Relaxed surfaces of NbSb3Zn8Ga4N16 (P1)

Miller indices refer to the conventional cell with roughly a = 6.5 Å, b = 7.7 Å, c = 7.7 Å, alpha = 93.5°, beta = 89.9°, gamma = 90.0°. A slab's termination, or an adsorbate's site, needn't be the most stable one. Unless it was free, the lattice is the bulk crystal's, which may come from another functional.

A (01-1) slab (8 Ga, 32 N, 2 Nb, 6 Sb and 16 Zn atoms), relaxed in r2SCAN with the first 32 atoms held:
64
Lattice="6.577 0 0 -0.006 10.6606 0 0 0 24.3202" pbc="T T F"
N 6.503 0.602 10.234
N 3.336 0.664 10.323
Zn -0.002 2.647 10.291
Sb 3.282 2.662 10.282
N 3.328 5.991 10.319
N 6.513 5.963 10.266
Sb 3.278 7.99 10.279
Zn 6.57 8.01 10.282
Zn 1.628 0.007 11.223
Ga 4.931 0.003 11.214
N 4.904 3.387 11.175
Zn 1.629 5.337 11.244
Ga 4.925 5.335 11.212
N 4.896 8.714 11.184
N 1.666 3.291 11.272
N 1.664 8.621 11.271
N 4.958 0.635 13.048
N 1.613 0.719 13.134
Ga 1.642 2.665 13.107
Zn 4.941 2.683 13.089
N 4.988 5.931 13.053
Ga 1.645 7.994 13.104
Zn 4.933 7.978 13.087
N 1.584 6.048 13.164
Zn 3.288 -0.001 14.021
N 3.234 3.291 14.047
N 0.066 3.382 13.986
Nb -0.002 5.33 14.035
Zn 3.292 5.338 14.022
N 3.233 8.615 14.047
N 0.051 8.659 13.995
Sb 6.564 10.658 14.038
N 4.914 5.962 7.353
N 4.989 0.642 7.506
N 1.585 0.759 7.529
N 1.612 6.05 7.495
Zn 4.93 2.531 7.677
Ga 1.621 2.568 7.713
Zn 4.908 7.845 7.653
Ga 1.602 7.862 7.733
Zn 3.284 0.029 8.271
Nb 6.554 0.021 8.312
N 0.026 3.382 8.26
Zn 3.295 5.349 8.261
Sb 6.513 5.391 8.301
N 0.01 8.687 8.255
N 3.233 3.317 8.366
N 3.213 8.655 8.356
N 6.491 5.967 15.933
N 3.293 0.713 16.048
N 6.501 0.669 15.952
Sb 3.217 2.722 16.015
N 3.291 6.045 16.047
Sb 3.216 8.052 16.015
Zn 6.569 2.697 16.076
Zn 6.571 7.995 16.067
Ga 4.892 5.218 16.574
Ga 4.885 10.551 16.58
Zn 1.601 5.195 16.652
Zn 1.606 10.522 16.669
N 4.881 3.404 16.822
N 4.89 8.739 16.803
N 1.622 3.311 16.957
N 1.617 8.64 16.951

A (11-1) slab (12 Ga, 48 N, 3 Nb, 9 Sb and 24 Zn atoms), relaxed in r2SCAN with the first 32 atoms held:
96
Lattice="10.1822 0 0 -4.6085 9.0875 0 0 0 26.9718" pbc="T T F"
N 1.597 1.422 11.679
Zn 3.261 4.247 11.697
N 4.382 5.959 11.677
Zn -4.127 8.795 11.692
N 8.712 0.161 12.043
Zn 0.299 2.966 12.059
N 1.316 4.745 12.068
Zn 3.065 7.482 12.064
Zn 5.928 2.607 12.775
N 6.998 4.351 12.838
Zn -1.458 7.145 12.794
N -0.396 8.894 12.839
Sb 2.947 1.322 13.141
Sb 5.734 5.868 13.139
N 3.98 3.031 13.206
N -3.412 7.577 13.2
Sb 8.553 1.006 13.845
Nb 1.15 5.552 13.847
N -0.648 2.75 13.853
N 2.098 7.256 13.854
N 6.627 1.342 14.215
Ga -1.826 4.253 14.216
N -0.734 5.867 14.221
Ga 0.966 8.792 14.214
N 2.017 1.042 14.876
Ga 3.791 3.924 14.922
N 4.813 5.585 14.879
Ga -3.605 8.466 14.918
N 1.918 4.372 15.204
N 4.697 8.884 15.237
Zn 0.832 2.638 15.294
Zn 3.598 7.156 15.286
N -1.566 3.341 7.38
N 1.23 7.898 7.387
Zn 0.067 6.394 7.613
Zn 7.479 1.837 7.666
N -1.849 6.636 7.744
N 5.584 2.084 7.931
Zn 7.581 4.879 7.944
Zn 4.799 0.332 7.971
N 1.045 1.716 8.567
N 3.837 6.25 8.583
Zn -0.033 0.15 8.814
Sb -0.199 3.223 8.773
Zn 2.75 4.686 8.831
Sb 2.592 7.754 8.782
N 8.213 0.401 8.92
N 0.81 4.963 8.896
Sb -2 7.481 9.494
N 3.581 0.144 9.575
Nb 5.376 2.967 9.555
N 6.366 4.669 9.554
Ga 2.406 1.648 9.869
Ga 5.217 6.182 9.868
N 3.463 3.251 9.961
N -3.918 7.808 9.954
Ga 8.011 1.349 10.635
N -1.099 2.979 10.611
Ga 0.612 5.892 10.622
N 1.676 7.521 10.608
Zn 5.104 0.025 10.966
N 6.158 1.774 10.969
Zn 7.872 4.549 10.956
N -1.255 6.304 10.982
Zn 6.392 2.334 15.922
Zn -1.009 6.873 15.922
N 7.539 4.03 16
N 0.144 8.568 15.998
Zn 3.454 1.013 16.285
Zn 6.259 5.577 16.281
N 4.466 2.796 16.378
N -2.934 7.372 16.409
Zn 1.684 5.2 17.043
Zn 9.096 0.649 17.071
N 2.717 6.94 17.144
N -0.067 2.395 17.153
N 7.162 1.069 17.52
Sb -1.302 3.924 17.465
N -0.244 5.61 17.511
Sb 1.488 8.473 17.462
N 2.448 0.809 18.217
Ga 1.475 2.397 18.194
Sb 4.234 3.62 18.203
N 5.253 5.343 18.244
Ga 4.246 6.912 18.195
Nb -3.143 8.179 18.201
N 2.335 3.989 18.525
N 5.179 8.461 18.481
Ga 6.799 2.203 18.972
Ga -0.584 6.749 18.962
N 7.935 3.645 19.187
N 0.548 8.195 19.189
Zn 4.091 0.734 19.312
Zn 6.896 5.28 19.336
N 5.038 2.396 19.549
N -2.355 6.945 19.473

A (1-11) slab (12 Ga, 48 N, 3 Nb, 9 Sb and 24 Zn atoms), relaxed in r2SCAN with the first 32 atoms held:
96
Lattice="10.1787 0 0 4.5967 9.0824 0 0 0 26.9955" pbc="T T F"
Zn 7.148 1.275 11.707
N 5.517 4.09 11.696
Zn 4.367 5.784 11.702
N 12.862 8.641 11.681
N 5.199 0.794 12.048
N 12.587 5.335 12.046
Zn 11.555 7.101 12.044
Zn 4.181 2.569 12.058
N 0.689 1.158 12.847
Zn 9.782 2.895 12.806
Zn 7.014 7.409 12.804
N 8.07 5.655 12.865
Sb 14.207 8.719 13.149
N 7.819 2.508 13.237
Nb 6.815 4.177 13.156
N 5.058 7.005 13.222
N 3.235 2.758 13.854
Sb 12.425 4.495 13.851
N 10.63 7.3 13.854
Sb 9.636 9.035 13.852
Ga 2.056 1.257 14.219
N 10.501 4.163 14.232
Ga 9.447 5.802 14.219
N 7.71 8.7 14.223
Ga 7.666 1.571 14.931
N 5.9 4.456 14.851
Ga 4.874 6.11 14.938
N 13.286 8.998 14.89
N 5.789 1.151 15.257
Zn 4.693 2.88 15.314
N 3 5.686 15.259
Zn 12.09 7.417 15.311
N 2.322 2.172 7.382
N 9.732 6.751 7.526
Zn 11.34 3.668 7.639
Zn 8.543 8.23 7.64
N 9.42 3.423 7.75
N 6.631 7.958 7.752
Zn 1.287 0.635 7.936
Zn 8.685 5.183 7.952
N 4.92 3.803 8.575
N 12.267 8.31 8.644
Zn 6.617 0.805 8.832
Sb 3.674 2.3 8.786
Zn 3.814 5.354 8.838
Nb 11.084 6.81 8.831
N 4.681 0.561 8.926
N 12.059 5.079 8.941
Sb 9.269 2.57 9.497
Sb 6.476 7.107 9.499
N 10.263 0.833 9.57
N 7.463 5.369 9.568
Ga 6.291 3.869 9.864
Ga 13.688 8.419 9.875
N 7.349 2.246 9.957
N 4.557 6.789 9.963
N 2.777 2.519 10.626
Ga 11.881 4.136 10.642
N 10.148 7.072 10.607
Ga 9.083 8.687 10.645
Zn 1.578 0.947 10.98
N 10.009 3.736 10.999
Zn 8.959 5.497 10.979
N 7.217 8.272 10.999
Zn 10.275 3.154 15.933
Zn 7.473 7.719 15.938
N 1.284 1.479 16.034
N 8.629 6.027 16.007
Zn 7.336 4.485 16.267
Zn 14.733 9.038 16.292
N 8.344 2.699 16.386
N 5.547 7.246 16.388
Zn 5.539 0.299 17.086
Zn 2.781 4.826 17.084
N 3.804 3.09 17.169
N 11.19 7.65 17.17
Nb 2.588 1.576 17.475
N 11.024 4.424 17.538
Sb 9.965 6.112 17.476
N 8.192 8.987 17.55
N 9.134 0.154 18.24
Sb 8.11 1.874 18.211
Ga 5.348 3.131 18.192
N 6.356 4.702 18.24
Sb 5.327 6.416 18.214
Ga 12.73 7.656 18.211
N 6.207 1.539 18.533
N 3.424 6.071 18.54
Ga 10.671 3.287 18.987
Ga 7.891 7.821 18.985
N 1.625 1.839 19.122
N 9.034 6.385 19.208
Zn 0.605 0.204 19.332
Zn 7.986 4.754 19.36
N 8.915 3.082 19.57
N 6.133 7.621 19.577

A (2-11) slab (16 Ga, 64 N, 4 Nb, 12 Sb and 32 Zn atoms), relaxed in r2SCAN with the first 48 atoms held:
128
Lattice="10.6606 0 0 0.0024 13.0832 0 0 0 26.1422" pbc="T T F"
Sb 2.674 2.421 12.031
Sb 8.006 2.424 12.031
Ga 2.674 5.692 12.045
N 4.62 5.671 11.961
Ga 8.002 5.692 12.039
N 9.949 5.683 11.998
Zn 2.657 8.961 12.032
N 4.704 9.004 11.991
Zn 8.019 8.953 12.03
N 10.065 9.038 11.995
N 4.671 2.359 12.056
N 10.005 2.365 12.053
Zn 2.656 12.244 12.057
Zn 8.021 12.248 12.053
N 4.704 12.271 12.091
N 10.068 12.25 12.116
N 2.054 4.079 12.946
N 7.377 4.08 12.943
Ga 0.001 0.792 12.986
N 1.949 0.834 12.985
Ga 5.333 0.788 12.988
N 7.283 0.829 12.977
Zn 0.009 4.076 13.002
Zn 5.331 4.072 13.007
Zn 0 7.329 12.971
N 2.046 7.267 12.982
Zn 5.331 7.309 12.963
N 7.377 7.266 12.981
Nb 0.009 10.605 12.996
Sb 5.342 10.606 12.988
N 1.957 10.613 13.079
N 7.341 10.611 13.064
N 4.735 0.846 14.839
N 10.035 0.812 14.835
N 4.621 10.575 14.842
N 9.953 10.562 14.805
Zn 2.69 0.76 14.874
Zn 7.988 0.769 14.877
Zn 2.691 4.056 14.897
Zn 7.987 4.052 14.901
N 10.035 4.079 14.935
Sb 2.679 7.315 14.875
N 4.678 7.257 14.897
Sb 8.007 7.313 14.875
N 10.004 7.25 14.9
Ga 2.675 10.583 14.883
Ga 8.007 10.583 14.89
N 4.739 4.058 14.96
N 10.123 0.898 7.099
N 10.162 0.95 8.191
Sb 2.622 10.558 8.838
Sb 7.966 10.636 8.885
N 10.059 4.099 9.141
N 4.64 4.256 9.15
N 9.974 7.408 9.234
N 4.897 0.838 9.287
N 4.659 7.361 9.349
N 4.54 10.497 9.302
Zn 2.774 4.133 9.402
Zn 8.161 4.106 9.422
N 9.909 10.6 9.351
Ga 3.068 0.727 9.491
Ga 6.795 0.761 9.465
Zn 2.763 7.436 9.581
Zn 8.073 7.44 9.564
N 2.099 12.293 10.014
N 2.102 2.334 10.08
N 7.323 2.448 10.128
Zn 5.215 2.698 10.108
Nb 5.326 5.749 10.083
Sb 10.602 5.758 10.066
Ga 5.333 8.987 10.074
Ga 10.637 8.997 10.054
N 1.908 9.089 10.128
N 7.265 9.104 10.122
N 7.354 12.213 10.113
Zn 0.127 2.687 10.213
N 1.947 5.731 10.21
N 7.327 5.715 10.203
Zn 0.16 12.001 10.245
Zn 5.232 12.022 10.167
Zn 0.027 12.209 15.747
Sb 0.038 2.418 15.819
Nb 5.345 2.419 15.826
Ga 0.025 5.69 15.826
Ga 5.333 5.7 15.829
N 7.271 5.724 15.78
Zn 0.006 8.922 15.801
Zn 5.34 8.923 15.81
N 2.046 8.96 15.814
N 7.368 8.973 15.757
N 2.067 12.151 15.843
Zn 5.355 12.232 15.759
N 7.398 12.151 15.845
N 2.03 2.408 15.909
N 7.272 2.411 15.921
N 1.969 5.745 15.87
Zn 7.877 5.34 17.619
Zn 7.917 9.091 17.649
Zn 2.872 9.156 17.603
N 4.605 2.38 17.671
N 9.935 2.389 17.692
Zn 2.843 5.329 17.668
N 4.783 5.764 17.712
N 10.004 5.764 17.686
N 4.647 12.141 17.804
N 9.997 12.124 17.794
Sb 2.644 12.245 17.781
Sb 7.989 12.24 17.779
Ga 2.646 2.445 17.873
Ga 7.979 2.429 17.872
N 4.792 8.863 17.858
N 10.035 8.86 17.852
Ga 0.143 10.506 18.3
Ga 5.474 10.546 18.339
Zn 0.124 0.771 18.404
Zn 5.473 0.784 18.387
Zn 0.183 4.038 18.433
Zn 5.535 4.001 18.429
N 7.582 7.294 18.635
N 1.958 10.557 18.605
N 2.026 0.787 18.657
N 7.377 0.778 18.655
N 2.029 4.006 18.718
Nb 9.489 7.231 18.728
N 7.283 10.621 18.665
N 7.389 3.941 18.779
Sb 5.468 7.214 18.973
